Relaxed structures from a DFT study of these cases:
- a Si dangling bond (backed by two O and one Si) with added F near the interface of SiO2 on Si(111)
- a Si dangling bond (backed by two O and one Si) near the interface of SiO2 on Si(111)

They can include metastable forms and reference structures, such as a clean host or a free molecule. Learned potentials proposed many of the starting structures, and made any amorphous part.

A periodic cell (FH6O85Si182, charge +1), relaxed in r2SCAN:
274
Lattice="11.5491 0 0 0 13.3358 0 -0.2515 0.7446 30.4363" pbc="T T T"
Si 9.534 3.61 0.546
Si 7.607 0.184 0.629
Si 9.585 10.242 0.645
Si 11.433 0.266 0.672
Si 1.949 3.432 0.723
Si 0.025 6.879 0.713
Si 3.748 6.915 0.723
Si 1.851 10.254 0.696
Si 5.605 10.318 0.674
Si 3.775 0.369 0.757
Si 5.666 3.579 0.795
Si 7.611 6.832 0.825
Si 7.588 9.146 1.321
Si 7.639 2.446 1.373
Si 11.45 2.491 1.422
Si 9.537 12.449 1.447
Si 1.844 12.5 1.408
Si 1.89 5.698 1.468
Si 9.604 5.79 1.469
Si 3.75 9.135 1.503
Si 11.489 9.116 1.461
Si 5.668 12.507 1.486
Si 5.654 5.795 1.559
Si 3.814 2.479 1.73
Si 7.612 9.131 3.724
Si 7.64 2.45 3.766
Si 11.468 2.47 3.8
Si 1.87 5.75 3.832
Si 9.583 5.783 3.824
Si 3.772 9.13 3.848
Si 11.477 9.115 3.813
Si 9.544 12.438 3.795
Si 1.845 12.474 3.784
Si 5.687 12.476 3.839
Si 5.681 5.796 3.891
Si 3.788 2.462 4.02
Si 1.821 1.337 4.636
Si 9.55 1.324 4.559
Si 7.639 4.677 4.586
Si 11.484 4.674 4.634
Si 1.847 7.991 4.595
Si 5.709 8.033 4.612
Si 9.531 8.022 4.572
Si 7.613 11.332 4.575
Si 11.476 11.344 4.582
Si 3.756 11.362 4.614
Si 5.739 1.343 4.655
Si 3.775 4.694 4.706
Si 9.552 1.283 6.913
Si 9.544 8.03 6.946
Si 7.623 11.323 6.939
Si 11.477 11.335 6.942
Si 1.835 1.33 6.994
Si 5.725 1.334 6.998
Si -0.053 4.678 6.987
Si 3.781 4.689 7.032
Si 7.628 4.683 6.953
Si 1.856 7.999 6.952
Si 5.71 8.025 6.972
Si 3.767 11.353 6.976
Si 9.553 3.517 7.646
Si 11.465 6.917 7.745
Si 1.839 10.221 7.743
Si 3.778 0.239 7.777
Si 7.629 0.194 7.75
Si 11.465 0.203 7.766
Si 1.854 3.557 7.773
Si 5.719 3.566 7.752
Si 3.782 6.913 7.77
Si 7.636 6.915 7.763
Si 5.695 10.243 7.762
Si 9.551 10.243 7.756
Si 9.553 3.061 9.916
Si 3.78 0.275 10.144
Si 1.851 3.575 10.115
Si 5.751 3.586 10.092
Si 3.783 6.891 10.117
Si 0.009 7.013 10.107
Si 7.562 7.037 10.132
Si 1.866 10.239 10.1
Si 5.66 10.254 10.122
Si 9.558 10.257 10.126
Si 7.592 13.449 10.101
Si -0.071 13.48 10.127
F 9.473 4.642 10.666
Si 7.575 2.305 10.88
Si -0.015 2.352 10.887
Si 3.811 2.523 10.895
Si 1.861 5.791 10.933
Si 5.708 5.793 10.933
Si 3.763 9.108 10.895
Si 7.607 9.235 10.946
Si 1.877 12.434 10.897
Si -0.061 9.2 10.972
Si 5.661 12.439 10.95
Si 9.526 12.448 10.976
Si 9.566 6.342 11.082
Si -0.097 2.493 13.231
Si 7.685 2.466 13.23
Si 3.821 2.558 13.242
Si 3.764 9.165 13.235
Si 1.838 12.461 13.242
Si 1.888 5.83 13.292
Si 5.689 5.813 13.29
Si 7.63 9.2 13.314
Si 5.705 12.499 13.317
Si 9.588 5.952 13.371
Si -0.086 9.161 13.355
Si 9.504 12.484 13.353
Si 1.887 1.392 13.849
Si 7.671 4.717 13.928
Si 5.723 1.422 14.025
Si -0.049 4.725 14.025
Si 5.694 8.059 13.977
Si 3.767 11.372 14.05
Si 9.575 1.383 14.134
Si 1.872 8.048 14.078
Si -0.108 11.396 14.095
Si 3.774 4.736 14.204
Si 9.51 8.114 14.238
Si 7.583 11.379 14.23
Si 1.93 1.36 16.134
Si 7.701 4.671 16.25
Si 5.693 8.057 16.294
Si 5.72 1.424 16.368
Si -0.019 4.721 16.378
Si 1.883 8.047 16.431
Si 3.74 11.355 16.397
Si 9.608 1.416 16.527
Si 11.38 11.379 16.451
Si 9.48 7.981 16.612
Si 3.776 4.745 16.652
Si 7.551 11.346 16.658
Si 3.8 13.601 17.039
Si 1.768 10.286 17.123
Si 0.074 13.636 17.084
Si 1.816 3.463 17.165
Si 5.807 3.649 17.163
Si 9.618 3.688 17.25
Si 7.449 6.802 17.18
Si -0.033 6.932 17.194
Si 7.608 13.661 17.196
Si 3.852 7.062 17.334
Si 5.553 10.169 17.311
Si 9.503 10.194 17.368
H 3.753 13.654 18.518
O 0.555 0.469 18.659
O 1.52 3.013 18.739
O 6.91 6.465 18.723
O 7.42 0.569 18.815
O 6.162 3.869 18.766
O 1.65 10.318 18.753
O 9.734 3.92 18.885
O 4.125 7.449 18.936
O 5.226 9.86 18.917
O 9.598 9.992 19.011
Si 0.165 6.824 19.527
Si 1.198 1.651 19.567
Si 6.564 5.167 19.666
H 1.196 5.835 19.915
Si 4.523 8.734 19.887
O 10.237 6.293 20.042
O 0.592 8.291 20.123
O 7.957 11.687 20.068
Si 9.524 4.833 20.225
Si 1.6 9.571 20.179
Si 8.028 13.294 20.17
O 2.543 1.113 20.278
Si 8.894 10.413 20.409
O 9.547 13.79 20.351
O 7.931 4.902 20.482
O 3.126 9.198 20.557
O 0.119 1.933 20.727
O 5.302 5.368 20.667
O 7.978 9.254 21.055
O 5.526 8.489 21.153
O 1.079 10.653 21.244
Si 10.637 0.914 21.448
O 7.207 13.795 21.429
O 4.776 1.41 21.546
O 10.165 4.184 21.536
O 10.008 10.786 21.494
Si 3.178 1.481 21.712
O -0.133 12.934 21.957
O 2.72 2.977 22.145
Si 6.704 9.175 22.058
Si -0.135 11.323 22.054
Si 5.179 5.523 22.277
Si 6.033 0.893 22.406
O 1.366 6.823 22.592
O 6.298 10.651 22.585
O 9.999 1.801 22.651
O 6.627 6.118 22.663
O 3.923 6.454 22.736
Si 10.436 3.359 22.886
O 2.66 13.787 22.858
H 0.583 7.223 22.976
O 5.111 4.12 23.077
O 0.427 3.417 23.275
O 5.567 13.004 23.32
O 6.619 2.031 23.372
Si 1.995 3.397 23.541
O 7.088 8.427 23.462
Si 2.545 6.355 23.606
O -0.006 10.871 23.583
Si 6.036 11.579 23.88
Si 7.01 6.906 24.008
Si 5.992 3.288 24.142
O 9.689 4.039 24.129
O 2.448 4.824 24.084
Si 2.278 0.715 24.421
O 8.412 6.349 24.628
O 2.366 2.305 24.674
O 0.754 13.616 24.68
O 7.213 4.083 24.805
O 4.822 11.048 24.798
O 7.339 11.747 24.84
O 2.301 10.874 24.948
H 9.867 13.06 24.853
O 5.776 6.614 25.042
O 2.385 7.177 25.001
Si 0.718 10.593 24.988
Si 8.634 4.785 25.065
O 0.568 9.03 25.309
O 5.028 2.84 25.356
O 3.309 13.246 25.369
Si 3.548 11.659 25.584
Si 11.106 13.067 25.625
Si 1.473 7.945 26.09
O 0.03 11.569 26.079
Si 7.546 11.972 26.433
O 9.079 4.67 26.616
Si 5.719 6.261 26.628
O 7.528 13.541 26.819
O 10.91 0.658 26.924
Si 5.084 3.242 26.921
O 0.354 7.116 26.947
O 8.947 11.286 26.877
O 5.788 4.7 27.032
O 7.03 7.025 27.143
O 2.469 8.604 27.189
O 3.765 11.429 27.175
O 4.35 6.792 27.268
O 6.374 11.25 27.252
O 3.622 3.304 27.578
O 5.91 2.116 27.722
O 8.476 2.419 27.804
O 10.928 3.168 27.804
O 10.637 9.358 27.785
Si 7.303 1.344 27.942
O 1.548 1.755 27.901
Si 9.41 3.72 27.884
Si -0.053 1.665 28.024
Si 3.758 8.082 28.017
O 4.903 9.215 28.036
Si 5.027 10.823 27.992
O 9.469 7.037 28.072
Si 10.91 7.768 28.057
Si 9.316 10.261 28.07
O 8.073 9.227 28.247
Si 7.971 7.615 28.277
Si 2.677 2.612 28.674
O 9.209 4.442 29.328
O 9.478 11.099 29.44
O 7.319 14.046 29.429
O 11.069 1.076 29.469
O 0.013 7.584 29.519
O 3.366 7.676 29.521
O 5.077 11.352 29.51
O 3.505 1.553 29.595
O 1.975 3.788 29.568
H 1.62 10.949 29.641
O 7.281 7.195 29.662
H 5.249 4.343 29.751

A periodic cell (FH6O85Si182, charge +1), relaxed in r2SCAN:
274
Lattice="11.5491 0 0 0 13.3358 0 -0.2515 0.7446 30.4363" pbc="T T T"
Si 9.539 3.623 0.537
Si 7.612 0.187 0.611
Si 9.592 10.257 0.637
Si 11.438 0.279 0.665
Si 1.954 3.444 0.711
Si 0.03 6.893 0.706
Si 3.748 6.931 0.707
Si 1.869 10.274 0.681
Si 5.607 10.334 0.662
Si 3.778 0.387 0.752
Si 5.674 3.596 0.781
Si 7.615 6.848 0.817
Si 7.596 9.168 1.318
Si 7.648 2.449 1.355
Si 11.461 2.504 1.42
Si 11.513 9.139 1.449
Si 1.855 12.517 1.414
Si 1.902 5.714 1.469
Si 5.657 5.816 1.547
Si 9.613 5.805 1.47
Si 3.766 9.15 1.505
Si 5.678 12.524 1.488
Si 9.548 12.466 1.455
Si 3.828 2.502 1.727
Si 7.643 2.447 3.739
Si 7.609 9.157 3.715
Si 11.468 2.486 3.794
Si 1.868 5.769 3.827
Si 9.579 5.799 3.822
Si 3.789 9.139 3.847
Si 11.496 9.142 3.794
Si 1.853 12.491 3.789
Si 5.689 12.492 3.839
Si 9.549 12.469 3.805
Si 5.671 5.821 3.874
Si 3.788 2.484 4.016
Si 7.625 4.675 4.542
Si 9.549 8.063 4.542
Si 1.829 1.358 4.647
Si 9.558 1.358 4.595
Si 11.492 4.688 4.633
Si 1.869 8.013 4.601
Si 5.734 8.048 4.649
Si 3.771 11.372 4.626
Si 7.626 11.358 4.59
Si 11.489 11.368 4.595
Si 5.746 1.362 4.659
Si 3.779 4.719 4.715
Si 7.57 4.636 6.877
Si 9.571 8.121 6.889
Si 5.714 1.342 7.003
Si 9.554 1.343 6.954
Si 1.838 1.354 7.004
Si 3.758 4.713 7.04
Si 11.471 4.695 6.974
Si 1.888 8.016 6.953
Si 5.812 7.987 7.007
Si -0.055 11.378 6.954
Si 3.783 11.351 6.986
Si 7.621 11.359 6.953
Si 9.529 3.567 7.733
Si -0.047 6.955 7.735
Si 3.784 0.24 7.785
Si 7.643 0.234 7.769
Si 11.473 0.244 7.787
Si 1.839 3.588 7.783
Si 5.691 3.572 7.758
Si 3.838 6.947 7.771
Si 1.859 10.235 7.752
Si 5.728 10.226 7.771
Si 9.571 10.298 7.756
Si 7.842 6.813 7.851
F 9.316 5.946 8.454
Si 1.832 3.595 10.132
Si 5.727 3.599 10.107
Si 9.535 3.592 10.103
Si -0.075 6.934 10.118
Si 3.765 6.927 10.118
Si 1.827 10.239 10.107
Si 5.693 10.274 10.128
Si 9.547 10.256 10.129
Si 7.623 13.569 10.121
Si 11.446 13.576 10.145
Si 3.77 0.269 10.151
Si 7.557 6.966 10.217
Si 3.794 2.523 10.895
Si 7.644 2.456 10.899
Si 11.449 2.477 10.9
Si 1.852 5.824 10.924
Si 9.544 5.835 10.927
Si 3.767 9.152 10.89
Si 1.839 12.457 10.894
Si 5.701 12.486 10.944
Si 5.661 5.806 10.952
Si -0.086 9.139 10.958
Si 7.618 9.19 10.962
Si 9.525 12.469 10.97
Si -0.088 2.482 13.242
Si 3.808 2.54 13.244
Si 7.654 2.455 13.245
Si 3.758 9.149 13.229
Si 1.825 12.439 13.239
Si 1.874 5.809 13.286
Si 5.673 5.785 13.303
Si 9.585 5.826 13.262
Si -0.106 9.128 13.334
Si 7.636 9.178 13.315
Si 5.702 12.482 13.311
Si 9.496 12.482 13.347
Si 1.884 1.367 13.864
Si 5.711 1.401 14.039
Si 7.666 4.691 13.958
Si 5.695 8.042 13.974
Si 3.766 11.355 14.042
Si 9.57 1.384 14.135
Si -0.049 4.697 14.053
Si 1.866 8.032 14.072
Si 11.428 11.369 14.088
Si 3.762 4.721 14.219
Si 9.511 8.009 14.159
Si 7.588 11.361 14.229
Si 1.922 1.341 16.147
Si 7.687 4.649 16.267
Si 5.685 8.039 16.289
Si 5.703 1.408 16.38
Si -0.021 4.711 16.395
Si 1.874 8.033 16.424
Si 3.733 11.34 16.387
Si 11.368 11.358 16.444
Si 9.596 1.405 16.527
Si 9.471 7.942 16.548
Si 3.763 4.727 16.66
Si 7.543 11.335 16.65
Si 1.765 10.273 17.121
Si 0.064 13.618 17.091
Si 3.793 13.579 17.057
Si 1.81 3.448 17.183
Si 5.8 3.635 17.182
Si 7.446 6.785 17.181
Si -0.041 6.927 17.196
Si 7.601 13.651 17.203
Si 9.618 3.678 17.265
Si 3.847 7.05 17.336
Si 5.552 10.154 17.308
Si 9.493 10.156 17.337
H 3.75 13.608 18.537
O 6.912 6.461 18.729
O 0.535 13.787 18.669
O 7.41 0.556 18.822
O 1.514 2.994 18.755
O 6.153 3.86 18.785
O 1.651 10.311 18.75
O 9.733 3.908 18.901
O 4.124 7.44 18.937
O 5.225 9.851 18.915
O 9.575 9.927 18.979
Si 0.158 6.83 19.528
Si 1.187 1.631 19.576
Si 6.563 5.164 19.672
H 1.195 5.843 19.907
Si 4.523 8.725 19.885
O 10.235 6.29 20.049
O 7.981 11.666 20.039
O 0.586 8.295 20.133
Si 9.523 4.829 20.234
Si 1.603 9.569 20.179
Si 8.025 13.271 20.169
O 2.533 1.088 20.28
Si 8.901 10.382 20.38
O 9.535 13.791 20.359
O 7.929 4.897 20.491
O 3.127 9.19 20.556
O 0.115 1.919 20.739
O 5.299 5.372 20.669
O 7.979 9.244 21.054
O 5.525 8.484 21.153
O 1.099 10.661 21.245
O 10.03 10.755 21.449
O 7.196 13.736 21.436
Si 10.625 0.907 21.457
O 4.774 1.389 21.536
O 10.165 4.183 21.545
Si 3.176 1.464 21.707
Si -0.134 11.31 22.042
O -0.152 12.922 21.966
O 2.726 2.962 22.14
Si 6.704 9.173 22.054
Si 5.179 5.523 22.278
Si 6.029 0.875 22.402
O 1.364 6.81 22.587
O 6.296 10.652 22.578
O 9.993 1.797 22.661
O 6.628 6.118 22.664
O 3.924 6.452 22.738
Si 10.44 3.353 22.891
O 2.661 13.773 22.857
H 0.58 7.213 22.967
O 5.112 4.118 23.076
O 6.622 2.026 23.349
O 0.433 3.4 23.274
O 5.555 13.003 23.337
Si 2.002 3.386 23.536
O 7.088 8.43 23.462
Si 2.543 6.346 23.601
O -0.02 10.853 23.572
Si 6.031 11.573 23.877
Si 7.011 6.908 24.005
Si 6 3.28 24.129
O 9.705 4.04 24.138
O 2.451 4.813 24.077
Si 2.281 0.707 24.418
O 8.413 6.349 24.626
O 2.376 2.297 24.671
O 0.755 13.614 24.677
O 7.222 4.075 24.79
O 4.821 11.033 24.796
O 7.338 11.741 24.834
H 9.866 13.064 24.85
O 2.295 10.87 24.933
O 5.778 6.618 25.04
O 2.383 7.167 24.997
Si 0.712 10.587 24.974
Si 8.638 4.785 25.06
O 5.044 2.827 25.349
O 0.567 9.024 25.301
O 3.309 13.237 25.369
Si 3.544 11.648 25.575
Si 11.107 13.064 25.619
Si 1.477 7.944 26.082
O 0.027 11.563 26.066
Si 7.547 11.978 26.424
O 9.073 4.671 26.614
Si 5.724 6.262 26.625
O 7.532 13.55 26.801
Si 5.092 3.24 26.91
O 0.361 7.121 26.949
O 8.948 11.296 26.872
O 10.916 13.988 26.922
O 5.795 4.699 27.02
O 7.035 7.026 27.14
O 2.48 8.61 27.17
O 6.374 11.265 27.248
O 3.759 11.419 27.167
O 4.358 6.792 27.271
O 3.628 3.306 27.565
O 5.915 2.119 27.723
O 8.481 2.42 27.814
O 10.93 3.168 27.794
O 10.642 9.368 27.781
Si 7.307 1.343 27.933
O 1.553 1.761 27.896
Si 9.414 3.723 27.879
Si -0.049 1.666 28.016
Si 3.764 8.089 28.005
O 4.913 9.218 28.031
Si 5.027 10.828 27.983
O 9.474 7.047 28.067
Si 10.915 7.778 28.052
Si 9.319 10.271 28.062
O 8.077 9.236 28.237
Si 7.976 7.623 28.269
Si 2.681 2.621 28.663
O 9.221 4.453 29.32
O 9.481 11.111 29.433
O 7.322 14.029 29.415
O 11.076 1.08 29.464
O 0.018 7.597 29.515
O 3.355 7.694 29.508
O 5.072 11.363 29.5
O 3.508 1.566 29.591
O 1.982 3.8 29.557
H 1.654 10.98 29.626
H 5.25 4.356 29.738
O 7.286 7.209 29.656

A periodic cell (FH6O85Si182, charge +1), relaxed in HSE06:
274
Lattice="11.5491 0 0 0 13.3358 0 -0.2515 0.7446 30.4363" pbc="T T T"
Si 7.605 0.195 0.647
Si 9.541 3.607 0.554
Si 11.442 0.27 0.689
Si 1.955 3.439 0.746
Si 0.025 6.885 0.723
Si 3.753 6.918 0.729
Si 9.586 10.243 0.661
Si 1.851 10.262 0.723
Si 5.603 10.322 0.684
Si 3.776 0.377 0.782
Si 5.673 3.584 0.825
Si 7.617 6.839 0.844
Si 7.587 9.153 1.339
Si 7.646 2.452 1.397
Si 11.456 2.494 1.439
Si 1.848 12.505 1.433
Si 1.893 5.706 1.476
Si 9.608 5.789 1.479
Si 3.751 9.137 1.515
Si 11.491 9.12 1.479
Si 5.67 12.51 1.499
Si 9.539 12.454 1.452
Si 5.659 5.803 1.573
Si 3.819 2.486 1.753
Si 7.613 9.137 3.738
Si 7.645 2.455 3.782
Si 11.47 2.475 3.813
Si 1.872 5.757 3.838
Si 9.586 5.785 3.833
Si 11.478 9.119 3.827
Si 9.546 12.442 3.8
Si 1.847 12.479 3.803
Si 5.689 12.479 3.849
Si 5.683 5.803 3.903
Si 3.774 9.134 3.859
Si 3.79 2.467 4.04
Si 1.822 1.343 4.649
Si 9.553 1.326 4.568
Si 7.641 4.683 4.594
Si 11.488 4.679 4.641
Si 1.849 7.995 4.603
Si 5.711 8.038 4.623
Si 9.532 8.025 4.579
Si 7.616 11.338 4.584
Si 11.476 11.348 4.59
Si 3.759 11.365 4.624
Si 5.742 1.347 4.663
Si 3.776 4.701 4.714
Si 9.554 1.283 6.916
Si 7.624 11.329 6.944
Si 11.477 11.339 6.947
Si 1.835 1.335 7.002
Si 5.726 1.338 7.003
Si -0.051 4.682 6.993
Si 3.781 4.696 7.037
Si 7.629 4.687 6.958
Si 1.857 8.003 6.957
Si 5.711 8.03 6.979
Si 9.544 8.034 6.95
Si 3.768 11.356 6.982
Si 9.554 3.517 7.64
Si 11.465 6.922 7.748
Si 1.84 10.226 7.744
Si 3.779 0.243 7.779
Si 7.63 0.199 7.753
Si 11.467 0.206 7.77
Si 1.855 3.562 7.776
Si 5.72 3.57 7.751
Si 3.782 6.919 7.773
Si 7.637 6.919 7.766
Si 5.697 10.249 7.765
Si 9.552 10.248 7.757
Si 9.553 3.064 9.912
Si 3.78 0.282 10.143
Si 1.851 3.581 10.115
Si 5.748 3.592 10.088
Si 3.783 6.897 10.117
Si 0.013 7.027 10.107
Si 7.558 7.044 10.131
Si 1.867 10.246 10.098
Si 5.661 10.262 10.122
Si 9.558 10.263 10.123
Si -0.07 13.482 10.126
Si 7.593 13.458 10.101
F 9.494 4.659 10.632
Si 7.573 2.315 10.878
Si -0.014 2.354 10.883
Si 3.811 2.529 10.891
Si 1.86 5.798 10.928
Si 5.706 5.798 10.928
Si 3.763 9.115 10.889
Si 7.606 9.241 10.94
Si 1.88 12.44 10.893
Si 5.66 12.447 10.945
Si -0.06 9.211 10.969
Si 9.526 12.454 10.971
Si 9.567 6.35 11.078
Si -0.097 2.497 13.223
Si 7.683 2.471 13.224
Si 3.822 2.563 13.235
Si 3.762 9.17 13.226
Si 1.836 12.465 13.236
Si 1.887 5.835 13.283
Si 5.687 5.816 13.281
Si -0.088 9.165 13.348
Si 7.63 9.202 13.303
Si 5.703 12.505 13.308
Si 9.503 12.488 13.343
Si 9.586 5.952 13.365
Si 1.887 1.397 13.835
Si 7.667 4.72 13.919
Si 5.722 1.427 14.02
Si -0.049 4.727 14.016
Si 5.692 8.063 13.961
Si 3.767 11.376 14.039
Si 9.575 1.387 14.12
Si 1.87 8.052 14.066
Si -0.11 11.4 14.086
Si 3.772 4.741 14.193
Si 9.509 8.116 14.228
Si 7.581 11.382 14.21
Si 1.932 1.366 16.117
Si 7.696 4.674 16.239
Si 5.691 8.061 16.275
Si 5.721 1.429 16.362
Si -0.019 4.725 16.366
Si 1.879 8.051 16.415
Si 3.736 11.359 16.383
Si 11.375 11.384 16.44
Si 9.608 1.421 16.509
Si 3.772 4.752 16.634
Si 9.477 7.986 16.601
Si 7.544 11.35 16.628
Si 3.799 13.604 17.022
Si 1.763 10.289 17.106
Si 0.076 13.643 17.064
Si 1.817 3.466 17.152
Si 5.801 3.658 17.152
Si 9.616 3.692 17.231
Si 7.445 6.805 17.163
Si -0.035 6.936 17.181
Si 7.611 13.661 17.178
Si 3.851 7.069 17.316
Si 5.551 10.172 17.289
Si 9.491 10.204 17.351
H 3.744 13.657 18.5
O 0.56 0.479 18.634
O 1.529 3.012 18.723
O 6.902 6.468 18.701
O 1.648 10.312 18.733
O 7.438 0.55 18.796
O 6.143 3.885 18.754
O 9.729 3.925 18.863
O 4.131 7.461 18.913
O 5.236 9.862 18.893
O 9.562 10.022 18.992
Si 1.206 1.651 19.549
Si 0.178 6.82 19.514
Si 6.559 5.178 19.652
H 1.218 5.837 19.888
Si 4.534 8.741 19.866
O 10.261 6.277 20.037
O 0.609 8.285 20.104
O 7.954 11.704 20.118
Si 9.524 4.83 20.207
Si 1.61 9.569 20.159
Si 8.03 13.31 20.169
O 2.55 1.116 20.261
O 9.55 13.799 20.344
Si 8.89 10.421 20.408
O 7.933 4.917 20.452
O 3.138 9.207 20.53
O 0.131 1.919 20.713
O 5.311 5.374 20.67
O 7.98 9.259 21.049
O 5.533 8.498 21.134
O 1.091 10.647 21.225
O 7.208 0.525 21.403
Si 10.648 0.905 21.435
O 10.135 4.161 21.519
O 10.027 10.757 21.478
O 4.767 1.407 21.551
Si 3.171 1.478 21.702
O -0.138 12.916 21.938
Si -0.124 11.307 22.038
O 2.712 2.971 22.135
Si 6.712 9.162 22.053
Si 5.188 5.513 22.282
Si 6.03 0.895 22.4
O 10.023 1.787 22.645
O 1.387 6.83 22.589
O 6.303 10.62 22.612
O 6.636 6.095 22.673
O 3.938 6.444 22.754
O 2.647 13.787 22.844
Si 10.431 3.351 22.871
H 0.605 7.229 22.971
O 5.118 4.108 23.073
O 0.421 3.445 23.247
O 5.589 12.977 23.281
O 6.591 2.011 23.403
O 7.114 8.4 23.442
Si 1.984 3.397 23.524
Si 2.552 6.349 23.609
O 0.016 10.856 23.565
Si 6.04 11.57 23.886
Si 7.028 6.89 24.008
O 9.681 4.014 24.119
O 2.445 4.816 24.072
Si 5.984 3.284 24.155
Si 2.267 0.712 24.406
O 8.424 6.326 24.631
O 2.34 2.301 24.654
O 0.751 13.601 24.675
O 7.214 4.069 24.811
O 4.819 11.063 24.802
O 7.331 11.752 24.858
H 9.86 13.088 24.882
O 2.372 7.157 25.009
Si 0.722 10.586 24.978
O 2.302 10.877 24.962
Si 8.639 4.762 25.066
O 5.801 6.623 25.052
O 0.577 9.024 25.303
O 5.012 2.869 25.371
O 3.305 13.253 25.351
Si 3.546 11.671 25.586
Si 11.112 13.063 25.634
Si 1.466 7.935 26.093
O 0.016 11.554 26.059
Si 7.535 11.971 26.451
O 9.092 4.643 26.614
Si 5.728 6.275 26.635
O 7.513 13.534 26.846
Si 5.088 3.262 26.934
O 8.935 11.29 26.9
O 10.957 13.973 26.947
O 5.792 4.717 27.042
O 0.341 7.122 26.954
O 7.031 7.035 27.164
O 2.457 8.585 27.197
O 3.765 11.457 27.177
O 4.358 6.807 27.265
O 6.364 11.246 27.264
O 3.638 3.322 27.614
O 5.922 2.135 27.72
O 8.49 2.404 27.809
O 10.936 3.152 27.809
O 10.628 9.361 27.791
O 1.569 1.772 27.923
Si 9.422 3.703 27.889
Si 7.302 1.35 27.955
Si -0.028 1.66 28.04
Si 3.752 8.082 28.021
O 4.875 9.231 28.034
Si 5.014 10.834 27.999
O 9.467 7.041 28.085
Si 10.904 7.775 28.066
Si 9.311 10.262 28.084
Si 7.973 7.621 28.294
O 8.073 9.23 28.263
Si 2.689 2.628 28.702
O 9.221 4.418 29.336
O 7.306 0.74 29.449
O 11.1 1.079 29.488
O 0.001 7.598 29.53
O 3.381 7.674 29.529
O 9.481 11.088 29.459
O 5.073 11.348 29.521
O 3.507 1.566 29.626
O 1.984 3.799 29.594
O 7.293 7.207 29.683
H 1.617 10.966 29.668
H 5.262 4.344 29.783
